Relaxed surfaces of MnFe5 (P4/mmm)

Miller indices refer to the conventional cell with roughly a = 2.9 Å, c = 8.7 Å. A slab's termination, or an adsorbate's site, needn't be the most stable one. Unless it was free, the lattice is the bulk crystal's, which may come from another functional.

A (001) slab (10 Fe and 2 Mn atoms, net moment 0.6 μB), relaxed in r2SCAN with the first 6 atoms held:
12
Lattice="2.8736 0 0 0 2.8736 0 0 0 30.2052" pbc="T T F"
Fe 0 0 11.416
Fe 1.437 1.437 12.823
Mn 0 0 14.361
Fe 1.437 1.437 15.845
Fe 0 0 17.261
Fe 1.437 1.437 18.68
Fe 1.437 1.437 7.217
Fe 0 0 8.541
Fe 1.437 1.437 9.99
Fe 0 0 20.105
Fe 1.437 1.437 21.529
Mn 0 0 23.148

A (001) slab (10 Fe and 2 Mn atoms, net moment 2 μB), relaxed in r2SCAN with the first 6 atoms held:
12
Lattice="2.8736 0 0 0 2.8736 0 0 0 30.1511" pbc="T T F"
Fe 1.437 1.437 11.459
Fe 0 0 12.9
Fe 1.437 1.437 14.306
Mn 0 0 15.845
Fe 1.437 1.437 17.328
Fe 0 0 18.745
Mn 0 0 7.066
Fe 1.437 1.437 8.649
Fe 0 0 10.024
Fe 1.437 1.437 20.164
Fe 0 0 21.622
Fe 1.437 1.437 22.956

A (103) slab (60 Fe and 12 Mn atoms), relaxed in r2SCAN with the first 24 atoms held:
72
Lattice="2.8736 0 0 0 24.5021 0 0 0 24.5735" pbc="T T F"
Fe 1.437 4.096 11.224
Fe 1.437 16.347 11.224
Fe 1.437 0.051 11.262
Fe 0 2.086 11.255
Mn 0 6.2 11.285
Fe 1.437 8.266 11.308
Fe 0 10.283 11.284
Fe 1.437 12.302 11.262
Fe 0 14.337 11.255
Mn 0 18.451 11.285
Fe 1.437 20.517 11.308
Fe 0 22.534 11.284
Fe 0 0.064 13.296
Fe 1.437 2.074 13.265
Mn 0 4.178 13.327
Fe 1.437 6.244 13.35
Fe 0 8.261 13.326
Fe 1.437 10.28 13.304
Fe 0 12.315 13.296
Fe 1.437 14.325 13.265
Mn 0 16.429 13.327
Fe 1.437 18.495 13.35
Fe 0 20.512 13.326
Fe 1.437 22.531 13.304
Mn 0 10.154 7.034
Mn 0 22.405 7.034
Fe 1.437 7.992 7.142
Fe 1.437 20.243 7.142
Fe 0 2.06 7.217
Fe 1.437 4.055 7.21
Fe 0 14.311 7.217
Fe 1.437 16.306 7.21
Fe 1.437 0.097 7.319
Fe 0 6.044 7.261
Fe 1.437 12.348 7.319
Fe 0 18.295 7.261
Fe 1.437 2.073 9.236
Fe 0 4.083 9.218
Fe 1.437 6.104 9.206
Mn 0 8.23 9.215
Fe 1.437 10.33 9.206
Fe 1.437 14.324 9.236
Fe 0 16.334 9.218
Fe 1.437 18.355 9.206
Mn 0 20.481 9.215
Fe 1.437 22.582 9.206
Fe 0 0.056 9.257
Fe 0 12.308 9.257
Fe 1.437 0.044 15.341
Fe 1.437 8.273 15.333
Fe 0 10.297 15.335
Fe 1.437 12.295 15.341
Fe 1.437 20.524 15.333
Fe 0 22.548 15.335
Mn 0 2.136 15.361
Fe 1.437 4.228 15.404
Fe 0 6.254 15.356
Mn 0 14.387 15.361
Fe 1.437 16.479 15.404
Fe 0 18.505 15.356
Fe 1.437 6.303 17.348
Fe 0 8.287 17.332
Fe 1.437 10.255 17.301
Fe 1.437 18.554 17.348
Fe 0 20.538 17.332
Fe 1.437 22.506 17.301
Fe 1.437 2.36 17.371
Fe 0 4.306 17.387
Fe 1.437 14.611 17.371
Fe 0 16.557 17.387
Mn 0 0.176 17.475
Mn 0 12.427 17.475

A (100) slab (40 Fe and 8 Mn atoms), relaxed in r2SCAN with the first 24 atoms held:
48
Lattice="2.8736 0 0 0 17.4091 0 0 0 24.3377" pbc="T T F"
Mn 0 0.022 10.014
Fe 0 2.922 10.014
Fe 0 5.782 10.014
Mn 0 8.726 10.014
Fe 0 11.627 10.014
Fe 0 14.486 10.014
Fe 1.437 1.506 11.45
Fe 1.437 4.341 11.45
Fe 1.437 7.188 11.45
Fe 1.437 10.21 11.45
Fe 1.437 13.046 11.45
Fe 1.437 15.893 11.45
Mn 0 0.022 12.887
Fe 0 2.922 12.887
Fe 0 5.782 12.887
Mn 0 8.726 12.887
Fe 0 11.627 12.887
Fe 0 14.486 12.887
Fe 1.437 1.506 14.324
Fe 1.437 4.341 14.324
Fe 1.437 7.188 14.324
Fe 1.437 10.21 14.324
Fe 1.437 13.046 14.324
Fe 1.437 15.893 14.324
Mn 0 8.692 7.012
Mn 0 17.397 7.012
Fe 0 2.929 7.234
Fe 0 5.83 7.218
Fe 0 11.634 7.234
Fe 0 14.535 7.218
Fe 1.437 1.502 8.519
Fe 1.437 7.194 8.546
Fe 1.437 10.207 8.519
Fe 1.437 15.899 8.546
Fe 1.437 4.347 8.575
Fe 1.437 13.051 8.575
Mn 0 0.007 15.819
Fe 0 2.937 15.777
Fe 0 5.786 15.763
Mn 0 8.712 15.819
Fe 0 11.642 15.777
Fe 0 14.49 15.763
Fe 1.437 1.666 17.183
Fe 1.437 4.354 17.168
Fe 1.437 7.097 17.156
Fe 1.437 10.37 17.183
Fe 1.437 13.059 17.168
Fe 1.437 15.802 17.156

A (110) slab (60 Fe and 12 Mn atoms), relaxed in r2SCAN:
72
Lattice="4.0639 0 0 0 17.4091 0 0 0 24.4398" pbc="T T F"
Mn 0 0.044 7.043
Mn 0 8.748 7.043
Fe 2.032 1.596 7.186
Fe 0 2.932 7.219
Fe 2.032 4.332 7.203
Fe 0 5.741 7.203
Fe 2.032 7.093 7.201
Fe 2.032 10.301 7.186
Fe 0 11.636 7.219
Fe 2.032 13.037 7.203
Fe 0 14.445 7.203
Fe 2.032 15.798 7.201
Mn 2.032 0.029 9.136
Fe 0 7.202 9.135
Mn 2.032 8.733 9.136
Fe 0 15.906 9.135
Fe 0 1.5 9.164
Fe 2.032 2.925 9.196
Fe 0 4.346 9.206
Fe 2.032 5.786 9.207
Fe 0 10.204 9.164
Fe 2.032 11.63 9.196
Fe 0 13.051 9.206
Fe 2.032 14.49 9.207
Mn 0 0.013 11.19
Fe 2.032 1.487 11.206
Fe 0 2.907 11.211
Fe 2.032 4.346 11.231
Fe 0 5.8 11.216
Fe 2.032 7.205 11.202
Mn 0 8.718 11.19
Fe 2.032 10.192 11.206
Fe 0 11.612 11.211
Fe 2.032 13.051 11.231
Fe 0 14.505 11.216
Fe 2.032 15.909 11.202
Mn 2.032 0.013 13.25
Fe 0 1.487 13.234
Fe 2.032 2.907 13.229
Fe 0 4.346 13.209
Fe 2.032 5.8 13.224
Fe 0 7.205 13.238
Mn 2.032 8.718 13.25
Fe 0 10.192 13.234
Fe 2.032 11.612 13.229
Fe 0 13.051 13.209
Fe 2.032 14.505 13.224
Fe 0 15.909 13.238
Fe 0 2.925 15.244
Fe 2.032 4.346 15.233
Fe 0 5.786 15.233
Fe 0 11.63 15.244
Fe 2.032 13.051 15.233
Fe 0 14.49 15.233
Mn 0 0.029 15.304
Fe 2.032 1.5 15.276
Fe 2.032 7.202 15.304
Mn 0 8.733 15.304
Fe 2.032 10.204 15.276
Fe 2.032 15.906 15.304
Fe 2.032 2.932 17.221
Fe 0 4.332 17.237
Fe 2.032 5.741 17.237
Fe 0 7.093 17.239
Fe 2.032 11.636 17.221
Fe 0 13.037 17.237
Fe 2.032 14.445 17.237
Fe 0 15.798 17.239
Fe 0 1.596 17.254
Fe 0 10.301 17.254
Mn 2.032 0.044 17.396
Mn 2.032 8.748 17.396

A (101) slab (40 Fe and 8 Mn atoms), relaxed in r2SCAN with the first 16 atoms held:
48
Lattice="2.8736 0 0 0 18.3332 0 0 0 24.2986" pbc="T T F"
Fe 1.437 2.771 10.782
Mn 0 7.386 10.792
Fe 1.437 11.938 10.782
Mn 0 16.552 10.792
Fe 0 0.973 11.701
Fe 1.437 5.475 11.674
Fe 0 10.14 11.701
Fe 1.437 14.641 11.674
Fe 0 3.689 12.598
Fe 1.437 8.344 12.621
Fe 0 12.855 12.598
Fe 1.437 17.511 12.621
Fe 1.437 1.87 13.51
Mn 0 6.485 13.521
Fe 1.437 11.037 13.51
Mn 0 15.651 13.521
Fe 1.437 1.298 7.225
Fe 0 5.58 7.239
Fe 1.437 10.464 7.225
Fe 0 14.747 7.239
Mn 0 8.299 7.891
Mn 0 17.466 7.891
Fe 1.437 3.721 8.034
Fe 1.437 12.888 8.034
Fe 1.437 6.392 8.933
Fe 1.437 15.559 8.933
Fe 0 1.898 8.984
Fe 0 11.064 8.984
Fe 1.437 0.07 9.853
Fe 0 4.595 9.876
Fe 1.437 9.237 9.853
Fe 0 13.762 9.876
Fe 0 0.059 14.418
Fe 1.437 4.583 14.431
Fe 0 9.225 14.418
Fe 1.437 13.75 14.431
Fe 0 2.782 15.309
Fe 0 11.948 15.309
Fe 1.437 7.422 15.386
Fe 1.437 16.588 15.386
Fe 1.437 0.948 16.23
Fe 1.437 10.115 16.23
Mn 0 5.539 16.401
Mn 0 14.706 16.401
Fe 1.437 3.467 17.047
Fe 1.437 12.634 17.047
Fe 0 8.3 17.063
Fe 0 17.467 17.063

A (102) slab (50 Fe and 10 Mn atoms, net moment 0.1 μB), relaxed in r2SCAN with the first 22 atoms held:
60
Lattice="2.8736 0 0 0 20.8615 0 0 0 26.2704" pbc="T T F"
Fe 0 3.242 11.114
Fe 0 13.672 11.114
Fe 1.437 1.248 11.519
Fe 1.437 11.679 11.519
Fe 0 9.703 11.936
Fe 0 20.133 11.936
Fe 1.437 7.729 12.355
Fe 1.437 18.16 12.355
Mn 0 5.699 12.736
Mn 0 16.13 12.736
Fe 1.437 3.624 13.088
Fe 1.437 14.055 13.088
Fe 0 1.658 13.512
Fe 0 12.089 13.512
Fe 1.437 10.095 13.917
Fe 1.437 20.526 13.917
Fe 0 8.119 14.334
Fe 0 18.55 14.334
Fe 1.437 6.146 14.753
Fe 1.437 16.576 14.753
Mn 0 4.116 15.134
Mn 0 14.546 15.134
Fe 0 2.621 7.246
Fe 1.437 0.646 7.608
Fe 1.437 11.164 7.692
Mn 0 8.924 7.845
Mn 0 19.282 7.824
Fe 1.437 6.772 8.276
Fe 1.437 17.163 8.305
Fe 0 4.842 8.727
Fe 0 15.259 8.777
Fe 1.437 2.874 9.15
Fe 1.437 13.284 9.116
Fe 0 0.88 9.534
Fe 0 11.308 9.548
Fe 1.437 19.792 9.921
Fe 1.437 9.345 9.956
Mn 0 7.29 10.295
Mn 0 17.734 10.305
Fe 1.437 5.212 10.696
Fe 1.437 15.647 10.692
Fe 1.437 2.042 15.527
Fe 1.437 12.475 15.532
Fe 0 0.084 15.928
Fe 0 10.509 15.905
Fe 1.437 8.523 16.299
Fe 1.437 18.962 16.291
Fe 0 6.535 16.696
Fe 0 16.985 16.696
Fe 1.437 4.549 17.157
Fe 1.437 15.115 17.185
Mn 0 2.499 17.631
Mn 0 12.998 17.61
Fe 1.437 10.83 17.833
Fe 1.437 0.339 17.89
Fe 0 8.908 18.263
Fe 0 19.255 18.276
Fe 1.437 6.94 18.635
Fe 1.437 17.27 18.605
Fe 0 4.995 18.988

A (203) slab (80 Fe and 16 Mn atoms, net moment 0.1 μB), relaxed in r2SCAN with the first 42 atoms held:
96
Lattice="2.8736 0 0 0 38.8534 0 0 0 24.5807" pbc="T T F"
Fe 0 3.906 10.354
Fe 0 10.419 10.373
Mn 0 16.896 10.374
Fe 0 23.333 10.354
Fe 0 29.846 10.373
Mn 0 36.323 10.374
Fe 1.437 1.978 11.003
Fe 1.437 8.512 11.032
Fe 1.437 14.88 10.979
Fe 1.437 21.404 11.003
Fe 1.437 27.939 11.032
Fe 1.437 34.307 10.979
Fe 0 12.982 11.642
Fe 0 32.409 11.642
Fe 0 0.068 11.661
Mn 0 6.545 11.661
Fe 0 19.495 11.661
Mn 0 25.972 11.661
Fe 1.437 4.529 12.266
Fe 1.437 11.053 12.29
Fe 1.437 17.588 12.32
Fe 1.437 23.956 12.266
Fe 1.437 30.48 12.29
Fe 1.437 37.015 12.32
Fe 0 2.631 12.93
Fe 0 9.144 12.948
Mn 0 15.621 12.949
Fe 0 22.058 12.93
Fe 0 28.571 12.948
Mn 0 35.047 12.949
Fe 1.437 0.702 13.578
Fe 1.437 7.237 13.607
Fe 1.437 13.605 13.554
Fe 1.437 20.129 13.578
Fe 1.437 26.664 13.607
Fe 1.437 33.031 13.554
Mn 0 5.27 14.236
Fe 0 11.707 14.217
Fe 0 18.22 14.236
Mn 0 24.696 14.236
Fe 0 31.133 14.217
Fe 0 37.646 14.236
Fe 1.437 13.715 7.246
Fe 1.437 0.976 7.286
Fe 1.437 20.363 7.301
Mn 0 18.15 7.667
Mn 0 37.629 7.706
Fe 0 11.8 7.789
Fe 0 5.25 7.891
Fe 0 24.684 7.892
Fe 0 31.321 7.875
Fe 1.437 3.301 8.406
Fe 1.437 16.107 8.42
Fe 1.437 22.731 8.406
Fe 1.437 35.563 8.425
Fe 1.437 9.954 8.491
Fe 1.437 29.423 8.476
Mn 0 7.804 8.964
Mn 0 27.247 8.961
Fe 0 1.373 9.098
Fe 0 14.26 9.085
Fe 0 20.803 9.099
Fe 0 33.69 9.074
Fe 1.437 5.798 9.697
Fe 1.437 12.342 9.74
Fe 1.437 18.889 9.71
Fe 1.437 25.231 9.694
Fe 1.437 31.789 9.746
Fe 1.437 38.315 9.744
Fe 1.437 3.267 14.844
Fe 1.437 9.768 14.836
Fe 1.437 29.205 14.84
Fe 1.437 16.317 14.918
Fe 1.437 22.689 14.86
Fe 1.437 35.742 14.918
Fe 0 1.364 15.482
Fe 0 20.785 15.484
Fe 0 27.283 15.493
Fe 0 7.875 15.565
Mn 0 14.321 15.588
Mn 0 33.744 15.597
Fe 1.437 5.973 16.111
Fe 1.437 12.203 16.139
Fe 1.437 31.636 16.129
Fe 1.437 18.852 16.16
Fe 1.437 25.474 16.215
Fe 1.437 38.279 16.156
Fe 0 10.298 16.678
Fe 0 16.927 16.712
Fe 0 36.354 16.711
Fe 0 29.749 16.764
Mn 0 3.917 16.911
Mn 0 23.381 16.914
Fe 1.437 1.791 17.308
Fe 1.437 21.243 17.297
Fe 1.437 27.813 17.342

A (201) slab (40 Fe and 8 Mn atoms, net moment 0.2 μB), relaxed in r2SCAN with the first 18 atoms held:
48
Lattice="2.8736 0 0 0 17.6447 0 0 0 25.3899" pbc="T T F"
Mn 0 16.73 10.689
Fe 1.437 9.372 10.931
Fe 0 1.947 11.162
Fe 1.437 12.17 11.393
Fe 0 4.769 11.627
Fe 1.437 14.979 11.857
Mn 0 7.674 12.107
Fe 1.437 0.316 12.349
Fe 0 10.536 12.579
Fe 1.437 3.113 12.811
Fe 0 13.357 13.045
Fe 1.437 5.922 13.274
Mn 0 16.262 13.525
Fe 1.437 8.904 13.766
Fe 0 1.479 13.997
Fe 1.437 11.702 14.228
Fe 0 4.301 14.463
Fe 1.437 14.511 14.692
Fe 1.437 4.092 7.266
Fe 0 14.392 7.463
Fe 1.437 6.794 7.65
Mn 0 17.214 7.746
Fe 1.437 9.992 8.147
Fe 0 2.383 8.316
Fe 1.437 12.654 8.515
Fe 0 5.244 8.818
Fe 1.437 15.454 9.008
Mn 0 8.15 9.227
Fe 1.437 0.796 9.493
Fe 0 11.02 9.728
Fe 1.437 3.573 9.998
Fe 0 13.821 10.212
Fe 1.437 6.403 10.46
Mn 0 7.2 14.955
Fe 1.437 17.483 15.288
Fe 0 10.057 15.417
Fe 1.437 2.684 15.622
Fe 0 12.883 15.883
Fe 1.437 5.46 16.143
Mn 0 15.647 16.394
Fe 1.437 8.426 16.649
Fe 0 1.156 16.873
Fe 1.437 11.234 17.084
Fe 0 3.896 17.235
Fe 1.437 13.89 17.502
Fe 1.437 17.063 17.823
Mn 0 6.677 17.899
Fe 0 9.542 18.169

A (210) slab (80 Fe and 16 Mn atoms), relaxed in r2SCAN with the first 36 atoms held:
96
Lattice="6.4256 0 0 0 17.4091 0 0 0 23.9184" pbc="T T F"
Fe 3.213 1.516 10.353
Fe 3.213 4.363 10.353
Fe 3.213 7.199 10.353
Fe 3.213 10.221 10.353
Fe 3.213 13.068 10.353
Fe 3.213 15.903 10.353
Fe 5.141 2.923 10.995
Fe 5.141 5.782 10.995
Mn 5.141 8.683 10.995
Fe 5.141 11.627 10.995
Fe 5.141 14.487 10.995
Mn 5.141 17.387 10.995
Fe 0.643 1.516 11.638
Fe 0.643 4.363 11.638
Fe 0.643 7.199 11.638
Fe 0.643 10.221 11.638
Fe 0.643 13.068 11.638
Fe 0.643 15.903 11.638
Fe 2.57 2.923 12.281
Fe 2.57 5.782 12.281
Mn 2.57 8.683 12.281
Fe 2.57 11.627 12.281
Fe 2.57 14.487 12.281
Mn 2.57 17.387 12.281
Fe 4.498 1.516 12.923
Fe 4.498 4.363 12.923
Fe 4.498 7.199 12.923
Fe 4.498 10.221 12.923
Fe 4.498 13.068 12.923
Fe 4.498 15.903 12.923
Fe 0 2.923 13.566
Fe 0 5.782 13.566
Mn 0 8.683 13.566
Fe 0 11.627 13.566
Fe 0 14.487 13.566
Mn 0 17.387 13.566
Mn 6.377 0.013 7.048
Mn 6.377 8.717 7.048
Fe 6.293 5.764 7.249
Fe 6.293 14.468 7.249
Fe 6.307 2.951 7.252
Fe 6.307 11.656 7.252
Fe 1.842 1.639 7.811
Fe 1.872 4.356 7.832
Fe 1.846 7.085 7.802
Fe 1.842 10.343 7.811
Fe 1.872 13.06 7.832
Fe 1.846 15.79 7.802
Fe 3.879 2.942 8.425
Fe 3.861 5.767 8.42
Mn 3.812 8.683 8.352
Fe 3.879 11.647 8.425
Fe 3.861 14.471 8.42
Mn 3.812 17.387 8.352
Fe 5.757 7.21 9.045
Fe 5.757 15.914 9.045
Fe 5.776 1.519 9.067
Fe 5.778 4.365 9.099
Fe 5.776 10.224 9.067
Fe 5.778 13.07 9.099
Fe 1.28 2.919 9.731
Fe 1.276 5.791 9.721
Mn 1.281 8.678 9.677
Fe 1.28 11.623 9.731
Fe 1.276 14.495 9.721
Mn 1.281 17.383 9.677
Fe 1.92 1.515 14.224
Fe 1.921 4.356 14.205
Fe 1.916 7.197 14.233
Fe 1.92 10.219 14.224
Fe 1.921 13.06 14.205
Fe 1.916 15.901 14.233
Fe 3.878 2.934 14.806
Fe 3.882 5.767 14.81
Fe 3.878 11.639 14.806
Fe 3.882 14.472 14.81
Mn 3.868 8.675 14.855
Mn 3.868 17.379 14.855
Fe 5.753 1.561 15.503
Fe 5.807 4.378 15.516
Fe 5.753 10.266 15.503
Fe 5.807 13.083 15.516
Fe 5.774 7.142 15.553
Fe 5.774 15.847 15.553
Fe 1.363 2.922 16.123
Fe 1.387 5.757 16.127
Fe 1.363 11.627 16.123
Fe 1.387 14.461 16.127
Mn 1.329 8.696 16.234
Mn 1.329 17.401 16.234
Fe 3.367 1.599 16.668
Fe 3.353 4.352 16.655
Fe 3.407 7.079 16.688
Fe 3.367 10.304 16.668
Fe 3.353 13.056 16.655
Fe 3.407 15.783 16.688
